Relaxed structures from a DFT study of In on Rh's site at the 1/2⟨110⟩ edge dislocation in Rh (Fm-3m)

They can include metastable forms and reference structures, such as a clean host or a free molecule. Learned potentials proposed many of the starting structures, and made any amorphous part.

The defect in the dipole's cell (InRh743), relaxed in PBEsol with the first 502 atoms held:
744
Lattice="41.6992 0 0 0.0692 26.1953 2.3156 0 0 9.2623" pbc="T T T"
Rh 16.78 1.034 0.742
Rh 36.153 1.019 0.745
Rh 14 1.176 0.719
Rh 11.214 1.309 0.691
Rh 22.491 7.32 0.716
Rh 25.157 7.276 0.715
Rh 27.825 7.275 0.715
Rh 30.493 7.317 0.715
Rh 19.832 7.403 0.717
Rh 33.156 7.396 0.716
Rh 17.188 7.516 0.725
Rh 35.806 7.503 0.72
Rh 38.43 7.634 0.739
Rh 25.084 0.738 0.801
Rh 27.861 0.737 0.801
Rh 22.314 0.795 0.788
Rh 30.628 0.792 0.788
Rh 19.55 0.901 0.766
Rh 33.389 0.894 0.767
Rh 14.578 7.658 0.751
Rh 12.017 7.824 0.811
Rh 41.007 7.792 0.788
Rh 1.848 7.905 0.868
Rh 4.384 7.889 0.949
Rh 9.481 7.899 0.9
Rh 6.939 7.875 0.963
Rh 7.033 3.547 1.344
Rh 12.718 3.399 1.441
Rh 1.308 3.503 1.411
Rh 9.903 3.521 1.391
Rh 4.162 3.551 1.354
Rh 23.942 16.073 1.432
Rh 26.51 16.068 1.42
Rh 29.078 16.066 1.433
Rh 23.738 2.932 1.529
Rh 26.478 2.904 1.532
Rh 29.216 2.93 1.529
Rh 20.998 3.008 1.517
Rh 31.953 3.004 1.519
Rh 18.252 3.119 1.499
Rh 34.696 3.109 1.502
Rh 37.447 3.234 1.481
Rh 15.493 3.253 1.474
Rh 40.213 3.371 1.452
Rh 21.224 9.548 1.485
Rh 23.859 9.484 1.477
Rh 26.498 9.463 1.474
Rh 29.138 9.481 1.477
Rh 31.776 9.541 1.483
Rh 18.597 9.649 1.496
Rh 34.407 9.638 1.492
Rh 15.987 9.783 1.515
Rh 37.022 9.764 1.509
Rh 13.395 9.936 1.548
Rh 21.361 16.123 1.467
Rh 31.661 16.115 1.47
Rh 34.248 16.243 1.51
Rh 18.775 16.253 1.508
Rh 16.181 16.405 1.539
Rh 10.809 10.058 1.59
Rh 13.569 16.535 1.557
Rh 5.607 5.671 1.94
Rh 2.731 5.662 2.002
Rh 8.459 5.662 1.965
Rh 11.401 5.601 2.108
Rh 25.235 18.293 2.093
Rh 27.79 18.286 2.097
Rh 16.992 5.339 2.244
Rh 35.967 5.327 2.25
Rh 14.24 5.472 2.208
Rh 38.702 5.452 2.223
Rh 41.498 5.583 2.156
Rh 22.575 11.704 2.241
Rh 25.194 11.664 2.229
Rh 27.812 11.662 2.229
Rh 30.432 11.698 2.241
Rh 22.695 18.273 2.163
Rh 30.329 18.262 2.172
Rh 20.159 18.365 2.249
Rh 22.426 5.138 2.272
Rh 25.132 5.09 2.277
Rh 27.836 5.09 2.277
Rh 30.541 5.136 2.273
Rh 19.714 5.225 2.262
Rh 33.25 5.219 2.264
Rh 19.958 11.789 2.258
Rh 33.052 11.78 2.257
Rh 17.351 11.916 2.278
Rh 35.662 11.901 2.276
Rh 14.754 12.065 2.305
Rh 12.157 12.201 2.336
Rh 32.866 18.359 2.256
Rh 17.592 18.531 2.305
Rh 14.976 18.669 2.328
Rh 18.145 25.012 2.33
Rh 34.92 25 2.33
Rh 15.367 25.154 2.306
Rh 12.598 25.284 2.283
Rh 23.721 24.787 2.385
Rh 26.539 24.764 2.396
Rh 29.353 24.784 2.384
Rh 20.931 24.876 2.357
Rh 32.139 24.871 2.355
Rh 15.391 1.105 3.046
Rh 37.538 1.086 3.05
Rh 12.607 1.247 3.021
Rh 9.82 1.358 2.991
Rh 23.824 7.293 3.031
Rh 26.491 7.27 3.03
Rh 29.16 7.291 3.031
Rh 21.16 7.357 3.032
Rh 31.826 7.352 3.031
Rh 34.484 7.447 3.033
Rh 18.507 7.456 3.035
Rh 15.878 7.583 3.05
Rh 37.122 7.566 3.042
Rh 21.312 13.932 3.018
Rh 23.912 13.874 2.99
Rh 26.507 13.86 2.98
Rh 29.102 13.869 2.991
Rh 31.704 13.924 3.019
Rh 34.305 14.039 3.05
Rh 26.473 0.73 3.118
Rh 20.932 0.843 3.093
Rh 23.698 0.76 3.112
Rh 29.246 0.758 3.112
Rh 32.009 0.839 3.093
Rh 18.166 0.966 3.069
Rh 34.77 0.955 3.071
Rh 13.291 7.742 3.093
Rh 39.725 7.71 3.074
Rh 0.58 7.864 3.14
Rh 18.713 14.05 3.051
Rh 16.117 14.2 3.079
Rh 13.514 14.338 3.102
Rh 16.527 20.783 3.133
Rh 13.798 20.905 3.111
Rh 3.115 7.908 3.229
Rh 10.748 7.88 3.169
Rh 19.302 20.645 3.183
Rh 33.753 20.635 3.176
Rh 5.66 7.875 3.282
Rh 8.213 7.888 3.255
Rh 22.202 20.537 3.324
Rh 30.872 20.53 3.307
Rh 25.11 20.503 3.421
Rh 27.954 20.499 3.417
Rh 2.727 3.541 3.696
Rh 5.598 3.55 3.658
Rh 8.47 3.543 3.677
Rh 11.318 3.47 3.736
Rh 25.227 16.07 3.738
Rh 27.792 16.065 3.739
Rh 25.108 2.911 3.847
Rh 27.847 2.91 3.847
Rh 22.369 2.965 3.84
Rh 30.584 2.962 3.841
Rh 19.627 3.06 3.824
Rh 33.324 3.054 3.827
Rh 16.875 3.184 3.803
Rh 36.07 3.17 3.808
Rh 14.108 3.325 3.774
Rh 38.828 3.302 3.783
Rh 41.604 3.441 3.75
Rh 22.541 9.511 3.796
Rh 25.179 9.468 3.791
Rh 27.818 9.467 3.79
Rh 30.457 9.506 3.795
Rh 19.909 9.594 3.805
Rh 33.093 9.586 3.803
Rh 17.29 9.713 3.82
Rh 35.717 9.698 3.815
Rh 38.323 9.835 3.837
Rh 14.689 9.859 3.846
Rh 22.653 16.088 3.763
Rh 30.368 16.08 3.765
Rh 20.069 16.18 3.804
Rh 32.954 16.171 3.806
Rh 17.48 16.331 3.841
Rh 12.102 10.006 3.884
Rh 9.517 10.087 3.924
Rh 14.877 16.474 3.865
Rh 20.824 22.717 3.941
Rh 32.239 22.713 3.938
Rh 18.038 22.864 3.904
Rh 15.274 23.003 3.876
Rh 23.664 22.631 3.999
Rh 26.537 22.621 4.026
Rh 29.408 22.625 3.994
Rh 9.921 5.642 4.338
Rh 4.181 5.672 4.271
Rh 7.027 5.668 4.258
Rh 1.252 5.631 4.398
Rh 23.962 18.278 4.437
Rh 26.513 18.297 4.4
Rh 29.061 18.266 4.444
Rh 15.623 5.404 4.545
Rh 12.839 5.542 4.488
Rh 40.089 5.519 4.515
Rh 26.503 11.659 4.543
Rh 21.428 18.301 4.524
Rh 31.596 18.293 4.532
Rh 23.779 5.109 4.591
Rh 26.484 5.084 4.593
Rh 29.188 5.107 4.591
Rh 21.071 5.178 4.583
Rh 31.895 5.173 4.585
Rh 18.355 5.279 4.57
Rh 34.607 5.27 4.573
Rh 37.33 5.388 4.554
Rh 21.266 11.741 4.565
Rh 23.885 11.679 4.55
Rh 29.122 11.675 4.55
Rh 31.743 11.733 4.564
Rh 18.653 11.848 4.583
Rh 34.359 11.836 4.581
Rh 16.052 11.989 4.606
Rh 13.456 12.138 4.636
Rh 18.882 18.449 4.597
Rh 16.289 18.604 4.635
Rh 16.755 25.083 4.633
Rh 13.981 25.221 4.61
Rh 22.324 24.823 4.688
Rh 25.126 24.769 4.709
Rh 27.951 24.767 4.708
Rh 30.748 24.82 4.686
Rh 19.538 24.941 4.658
Rh 33.53 24.933 4.658
Rh 11.214 1.309 5.322
Rh 22.491 7.32 5.347
Rh 25.157 7.276 5.346
Rh 27.825 7.275 5.346
Rh 30.493 7.317 5.347
Rh 19.832 7.403 5.348
Rh 33.156 7.396 5.347
Rh 22.613 13.896 5.318
Rh 25.21 13.864 5.298
Rh 27.803 13.86 5.298
Rh 30.403 13.889 5.319
Rh 20.012 13.984 5.35
Rh 25.084 0.738 5.432
Rh 27.861 0.737 5.432
Rh 22.314 0.795 5.419
Rh 30.628 0.792 5.419
Rh 19.55 0.901 5.397
Rh 33.389 0.894 5.398
Rh 16.78 1.034 5.373
Rh 36.153 1.019 5.376
Rh 14 1.176 5.35
Rh 17.188 7.516 5.356
Rh 35.806 7.503 5.351
Rh 38.43 7.634 5.37
Rh 14.578 7.658 5.382
Rh 12.017 7.824 5.443
Rh 41.007 7.792 5.419
Rh 33.005 13.975 5.351
Rh 17.415 14.124 5.381
Rh 14.817 14.272 5.407
Rh 15.16 20.847 5.436
Rh 1.848 7.905 5.5
Rh 9.481 7.899 5.531
Rh 32.336 20.574 5.542
Rh 17.906 20.715 5.468
Rh 4.384 7.889 5.58
Rh 6.939 7.875 5.594
Rh 20.728 20.582 5.555
Rh 23.672 20.511 5.707
Rh 26.531 20.5 5.743
Rh 29.397 20.505 5.696
Rh 1.308 3.503 6.042
Rh 7.033 3.547 5.975
Rh 9.903 3.521 6.022
Rh 4.162 3.551 5.985
Rh 20.998 3.008 6.148
Rh 18.252 3.119 6.13
Rh 34.696 3.109 6.133
Rh 37.447 3.234 6.112
Rh 15.493 3.252 6.105
Rh 12.718 3.399 6.072
Rh 40.213 3.371 6.083
Rh 21.224 9.548 6.116
Rh 23.859 9.484 6.108
Rh 26.498 9.463 6.105
Rh 29.138 9.481 6.108
Rh 31.776 9.541 6.114
Rh 18.597 9.649 6.127
Rh 34.407 9.638 6.123
Rh 15.987 9.783 6.147
Rh 37.022 9.764 6.14
Rh 21.361 16.123 6.098
Rh 23.942 16.073 6.063
Rh 26.51 16.068 6.051
Rh 29.078 16.066 6.064
Rh 31.661 16.115 6.101
Rh 34.248 16.243 6.141
Rh 18.775 16.253 6.139
Rh 23.738 2.932 6.16
Rh 26.478 2.904 6.163
Rh 29.216 2.93 6.161
Rh 31.953 3.004 6.15
Rh 13.395 9.936 6.179
Rh 10.809 10.058 6.221
Rh 16.181 16.405 6.17
Rh 13.569 16.535 6.188
Rh 19.427 22.79 6.237
Rh 33.633 22.782 6.235
Rh 16.654 22.935 6.205
Rh 13.897 23.066 6.181
Rh 25.101 22.624 6.336
Rh 27.972 22.62 6.333
Rh 22.235 22.659 6.284
Rh 30.832 22.655 6.279
Rh 2.731 5.662 6.633
Rh 5.607 5.671 6.571
Rh 8.459 5.662 6.597
Rh 11.401 5.601 6.739
Rh 25.235 18.293 6.724
Rh 27.79 18.286 6.728
Rh 14.24 5.472 6.839
Rh 41.498 5.583 6.787
Rh 22.695 18.273 6.794
Rh 30.329 18.262 6.803
Rh 22.426 5.138 6.903
Rh 25.132 5.09 6.908
Rh 27.836 5.09 6.908
Rh 30.541 5.136 6.904
Rh 19.714 5.225 6.893
Rh 33.25 5.219 6.895
Rh 16.992 5.339 6.875
Rh 35.967 5.327 6.881
Rh 38.702 5.452 6.854
Rh 22.575 11.704 6.872
Rh 25.194 11.664 6.86
Rh 27.812 11.662 6.861
Rh 30.432 11.698 6.872
Rh 19.958 11.789 6.889
Rh 33.052 11.78 6.888
Rh 17.351 11.916 6.909
Rh 35.662 11.901 6.907
Rh 14.754 12.065 6.936
Rh 20.159 18.365 6.88
Rh 32.866 18.359 6.887
Rh 17.592 18.531 6.936
Rh 15.367 25.154 6.937
Rh 12.598 25.284 6.914
Rh 12.157 12.201 6.967
Rh 14.976 18.669 6.959
Rh 23.721 24.787 7.016
Rh 26.539 24.764 7.027
Rh 29.353 24.784 7.015
Rh 20.931 24.876 6.988
Rh 32.139 24.871 6.986
Rh 18.145 25.012 6.961
Rh 34.92 25 6.961
Rh 9.82 1.358 7.622
Rh 21.312 13.932 7.649
Rh 23.912 13.874 7.621
Rh 26.507 13.86 7.611
Rh 29.102 13.869 7.622
Rh 31.704 13.924 7.65
Rh 26.473 0.73 7.749
Rh 20.932 0.843 7.724
Rh 23.698 0.76 7.743
Rh 29.246 0.758 7.742
Rh 32.009 0.839 7.724
Rh 18.166 0.966 7.7
Rh 34.77 0.955 7.702
Rh 15.391 1.105 7.677
Rh 37.538 1.086 7.681
Rh 12.607 1.247 7.652
Rh 23.824 7.293 7.662
Rh 26.491 7.27 7.661
Rh 29.16 7.291 7.662
Rh 21.16 7.357 7.663
Rh 31.826 7.352 7.662
Rh 34.484 7.447 7.663
Rh 18.507 7.456 7.666
Rh 15.878 7.583 7.681
Rh 37.122 7.566 7.673
Rh 13.291 7.742 7.723
Rh 39.725 7.71 7.705
Rh 34.305 14.039 7.682
Rh 18.713 14.05 7.682
Rh 16.117 14.2 7.711
Rh 13.514 14.338 7.733
Rh 13.798 20.905 7.742
Rh 0.58 7.864 7.771
Rh 10.748 7.88 7.8
Rh 19.302 20.645 7.814
Rh 33.753 20.635 7.808
Rh 16.527 20.783 7.764
Rh 3.115 7.909 7.86
Rh 5.66 7.875 7.913
Rh 8.213 7.888 7.885
Rh 30.872 20.53 7.938
Rh 22.202 20.537 7.955
Rh 27.955 20.499 8.048
Rh 25.11 20.503 8.052
Rh 2.727 3.541 8.327
Rh 5.598 3.55 8.288
Rh 8.47 3.543 8.308
Rh 16.874 3.183 8.434
Rh 36.07 3.17 8.439
Rh 14.108 3.325 8.405
Rh 38.828 3.302 8.414
Rh 41.604 3.441 8.381
Rh 11.318 3.469 8.366
Rh 22.541 9.511 8.427
Rh 25.179 9.468 8.421
Rh 27.818 9.467 8.421
Rh 30.457 9.506 8.426
Rh 19.909 9.594 8.436
Rh 33.093 9.586 8.434
Rh 35.717 9.698 8.446
Rh 22.653 16.088 8.394
Rh 25.227 16.07 8.369
Rh 27.792 16.065 8.37
Rh 30.368 16.08 8.396
Rh 20.069 16.18 8.434
Rh 32.954 16.171 8.437
Rh 25.108 2.911 8.478
Rh 27.847 2.91 8.478
Rh 22.369 2.965 8.471
Rh 30.584 2.962 8.472
Rh 19.627 3.06 8.455
Rh 33.324 3.054 8.457
Rh 17.29 9.713 8.451
Rh 38.323 9.835 8.468
Rh 14.689 9.859 8.477
Rh 12.102 10.006 8.515
Rh 17.48 16.331 8.471
Rh 14.877 16.474 8.496
Rh 18.038 22.864 8.535
Rh 15.274 23.003 8.507
Rh 9.517 10.087 8.555
Rh 23.664 22.631 8.631
Rh 29.408 22.625 8.625
Rh 20.824 22.717 8.572
Rh 32.239 22.713 8.569
Rh 26.537 22.621 8.657
Rh 4.181 5.672 8.902
Rh 7.027 5.668 8.889
Rh 1.251 5.631 9.029
Rh 9.921 5.642 8.969
Rh 26.513 18.297 9.031
Rh 12.839 5.542 9.119
Rh 40.089 5.519 9.145
Rh 23.962 18.278 9.068
Rh 29.061 18.266 9.075
Rh 23.779 5.109 9.221
Rh 26.484 5.084 9.224
Rh 29.188 5.107 9.222
Rh 21.071 5.178 9.214
Rh 31.895 5.173 9.216
Rh 18.355 5.279 9.201
Rh 34.607 5.27 9.204
Rh 15.623 5.404 9.176
Rh 37.33 5.388 9.185
Rh 21.266 11.741 9.196
Rh 23.885 11.679 9.181
Rh 26.503 11.659 9.174
Rh 29.122 11.675 9.181
Rh 31.743 11.733 9.195
Rh 18.653 11.848 9.214
Rh 34.359 11.836 9.212
Rh 16.052 11.989 9.237
Rh 21.428 18.301 9.155
Rh 31.596 18.293 9.163
Rh 18.882 18.449 9.228
Rh 13.981 25.221 9.241
Rh 13.456 12.138 9.266
Rh 16.289 18.604 9.266
Rh 22.324 24.823 9.319
Rh 25.126 24.769 9.34
Rh 27.95 24.767 9.339
Rh 30.748 24.82 9.317
Rh 19.538 24.941 9.289
Rh 33.53 24.933 9.288
Rh 16.755 25.083 9.264
Rh 22.613 13.896 9.949
Rh 25.21 13.864 9.928
Rh 27.803 13.861 9.929
Rh 30.403 13.889 9.95
Rh 20.012 13.984 9.981
Rh 33.005 13.975 9.982
Rh 17.415 14.124 10.012
Rh 14.817 14.272 10.038
Rh 17.906 20.715 10.099
Rh 15.16 20.847 10.066
Rh 20.728 20.582 10.186
Rh 32.336 20.574 10.173
Rh 23.673 20.511 10.338
Rh 29.397 20.505 10.327
Rh 26.531 20.5 10.374
Rh 16.654 22.935 10.836
Rh 13.897 23.066 10.812
Rh 22.235 22.659 10.915
Rh 30.833 22.655 10.91
Rh 19.427 22.79 10.867
Rh 33.633 22.782 10.866
Rh 25.101 22.624 10.966
Rh 27.972 22.619 10.964
Rh 38.924 1.154 0.723
Rh 0.005 1.287 0.699
Rh 2.791 1.382 0.67
Rh 5.602 1.409 0.655
Rh 8.423 1.39 0.664
Rh 39.62 9.909 1.538
Rh 36.841 16.388 1.539
Rh 0.508 10.041 1.577
Rh 3.093 10.101 1.614
Rh 5.664 10.1 1.632
Rh 8.23 10.098 1.623
Rh 39.452 16.516 1.558
Rh 0.38 16.613 1.568
Rh 10.944 16.632 1.567
Rh 3.026 16.686 1.582
Rh 5.672 16.702 1.579
Rh 8.309 16.69 1.575
Rh 4.288 25.437 2.249
Rh 7.064 25.438 2.249
Rh 38.262 12.041 2.299
Rh 40.861 12.181 2.33
Rh 35.434 18.519 2.308
Rh 38.049 18.652 2.327
Rh 1.641 18.845 2.296
Rh 12.334 18.779 2.334
Rh 40.696 18.761 2.33
Rh 4.36 18.895 2.296
Rh 7.011 18.896 2.331
Rh 9.678 18.858 2.333
Rh 37.692 25.136 2.309
Rh 40.457 25.264 2.287
Rh 1.517 25.375 2.264
Rh 9.835 25.386 2.261
Rh 1.765 12.266 2.36
Rh 4.366 12.3 2.384
Rh 6.96 12.308 2.388
Rh 9.557 12.279 2.368
Rh 40.312 1.223 3.028
Rh 1.397 1.342 3
Rh 4.191 1.404 2.976
Rh 7.017 1.406 2.972
Rh 36.901 14.182 3.077
Rh 39.501 14.316 3.098
Rh 0.413 14.408 3.112
Rh 10.902 14.439 3.119
Rh 3.044 14.48 3.133
Rh 5.672 14.492 3.136
Rh 8.286 14.493 3.134
Rh 36.517 20.768 3.131
Rh 39.241 20.887 3.112
Rh 0.263 20.986 3.101
Rh 11.087 21.005 3.097
Rh 2.968 21.105 3.058
Rh 5.67 21.086 3.091
Rh 8.381 21.068 3.092
Rh 35.542 16.317 3.842
Rh 1.564 23.21 3.841
Rh 9.785 23.216 3.841
Rh 4.307 23.268 3.833
Rh 7.046 23.265 3.834
Rh 40.914 9.981 3.872
Rh 1.802 10.082 3.913
Rh 4.38 10.103 3.943
Rh 6.946 10.098 3.946
Rh 38.143 16.453 3.864
Rh 1.683 16.612 3.876
Rh 12.259 16.589 3.878
Rh 40.761 16.568 3.878
Rh 4.367 16.658 3.882
Rh 6.993 16.701 3.891
Rh 9.629 16.664 3.886
Rh 35.017 22.853 3.903
Rh 37.776 22.986 3.877
Rh 12.525 23.125 3.856
Rh 40.524 23.106 3.856
Rh 36.963 11.97 4.603
Rh 39.56 12.113 4.63
Rh 34.144 18.441 4.602
Rh 36.741 18.588 4.638
Rh 13.657 18.728 4.647
Rh 39.355 18.71 4.649
Rh 36.307 25.069 4.634
Rh 39.074 25.202 4.612
Rh 0.136 25.326 4.59
Rh 11.217 25.341 4.586
Rh 2.901 25.411 4.57
Rh 5.676 25.447 4.562
Rh 8.452 25.419 4.568
Rh 0.462 12.229 4.662
Rh 10.857 12.248 4.668
Rh 3.066 12.293 4.691
Rh 5.664 12.304 4.705
Rh 8.258 12.298 4.696
Rh 0.281 18.806 4.65
Rh 11.002 18.823 4.65
In 3.001 18.884 4.653
Rh 5.723 18.902 4.652
Rh 8.359 18.883 4.652
Rh 0.003 1.287 5.331
Rh 2.791 1.381 5.301
Rh 5.604 1.409 5.287
Rh 8.423 1.39 5.295
Rh 38.924 1.154 5.355
Rh 35.603 14.109 5.38
Rh 38.203 14.252 5.405
Rh 12.209 14.394 5.426
Rh 40.812 14.376 5.424
Rh 1.731 14.455 5.442
Rh 9.592 14.473 5.443
Rh 37.878 20.831 5.436
Rh 40.594 20.943 5.42
Rh 9.736 21.043 5.41
Rh 12.443 20.958 5.419
Rh 1.583 21.071 5.423
Rh 4.352 21.126 5.418
Rh 7.034 21.088 5.406
Rh 4.356 14.496 5.454
Rh 6.973 14.507 5.454
Rh 35.142 20.702 5.464
Rh 39.619 9.909 6.169
Rh 0.508 10.042 6.209
Rh 3.093 10.1 6.246
Rh 36.842 16.388 6.171
Rh 39.454 16.518 6.188
Rh 0.39 16.621 6.196
Rh 3.025 16.64 6.235
Rh 10.943 16.632 6.199
Rh 5.663 16.71 6.205
Rh 8.307 16.691 6.205
Rh 36.398 22.921 6.205
Rh 39.145 23.05 6.183
Rh 0.181 23.174 6.17
Rh 2.935 23.244 6.151
Rh 8.421 23.249 6.153
Rh 11.155 23.175 6.163
Rh 5.69 23.287 6.154
Rh 5.664 10.101 6.263
Rh 8.23 10.098 6.254
Rh 38.262 12.042 6.931
Rh 35.434 18.519 6.939
Rh 37.691 25.137 6.94
Rh 40.457 25.264 6.917
Rh 1.519 25.375 6.896
Rh 4.286 25.437 6.881
Rh 7.063 25.437 6.879
Rh 9.836 25.388 6.892
Rh 40.861 12.18 6.96
Rh 1.764 12.268 6.993
Rh 4.367 12.302 7.016
Rh 6.96 12.307 7.018
Rh 9.556 12.28 6.999
Rh 38.048 18.652 6.964
Rh 1.641 18.844 7.007
Rh 12.334 18.779 6.965
Rh 40.696 18.764 6.971
Rh 4.361 18.893 7.008
Rh 7.011 18.899 6.972
Rh 9.678 18.858 6.969
Rh 1.397 1.342 7.63
Rh 4.191 1.404 7.605
Rh 7.016 1.405 7.603
Rh 40.313 1.222 7.659
Rh 36.902 14.182 7.708
Rh 39.505 14.317 7.73
Rh 0.422 14.425 7.748
Rh 39.24 20.888 7.742
Rh 0.25 20.993 7.729
Rh 11.088 21.005 7.729
Rh 2.968 21.056 7.714
Rh 5.682 21.094 7.72
Rh 8.382 21.07 7.722
Rh 10.901 14.439 7.75
Rh 3.044 14.473 7.775
Rh 5.664 14.511 7.772
Rh 8.283 14.494 7.765
Rh 36.516 20.768 7.763
Rh 40.914 9.981 8.503
Rh 1.802 10.082 8.545
Rh 35.543 16.317 8.473
Rh 38.145 16.455 8.496
Rh 12.258 16.588 8.509
Rh 40.766 16.57 8.508
Rh 1.704 16.653 8.525
Rh 4.348 16.698 8.531
Rh 6.989 16.702 8.522
Rh 9.626 16.666 8.517
Rh 35.017 22.852 8.534
Rh 37.775 22.987 8.509
Rh 12.525 23.125 8.487
Rh 40.519 23.107 8.492
Rh 1.564 23.204 8.468
Rh 9.786 23.217 8.473
Rh 4.307 23.262 8.46
Rh 7.05 23.267 8.469
Rh 4.38 10.103 8.575
Rh 6.946 10.1 8.577
Rh 36.963 11.97 9.233
Rh 34.143 18.441 9.233
Rh 39.074 25.202 9.245
Rh 0.137 25.322 9.222
Rh 11.218 25.341 9.218
Rh 2.902 25.406 9.204
Rh 5.676 25.444 9.195
Rh 8.452 25.42 9.2
Rh 39.561 12.113 9.26
Rh 0.462 12.232 9.291
Rh 10.857 12.248 9.299
Rh 3.066 12.297 9.32
Rh 5.664 12.308 9.335
Rh 8.258 12.297 9.327
Rh 36.738 18.589 9.269
Rh 13.658 18.728 9.279
Rh 39.366 18.711 9.28
Rh 0.311 18.808 9.283
Rh 11.005 18.823 9.282
Rh 3 18.875 9.283
Rh 5.693 18.902 9.283
Rh 8.349 18.883 9.282
Rh 36.306 25.069 9.266
Rh 35.603 14.109 10.011
Rh 38.202 14.251 10.035
Rh 1.612 21.03 10.033
Rh 9.734 21.042 10.041
Rh 12.442 20.958 10.05
Rh 4.323 21.082 10.028
Rh 7.03 21.087 10.039
Rh 12.209 14.394 10.057
Rh 40.809 14.375 10.052
Rh 1.731 14.461 10.076
Rh 4.356 14.503 10.089
Rh 6.976 14.506 10.083
Rh 9.593 14.472 10.074
Rh 35.143 20.702 10.095
Rh 37.881 20.83 10.066
Rh 40.597 20.943 10.053
Rh 36.399 22.921 10.836
Rh 39.15 23.049 10.814
Rh 0.197 23.158 10.795
Rh 8.416 23.247 10.784
Rh 11.154 23.175 10.794
Rh 2.935 23.253 10.77
Rh 5.675 23.27 10.779
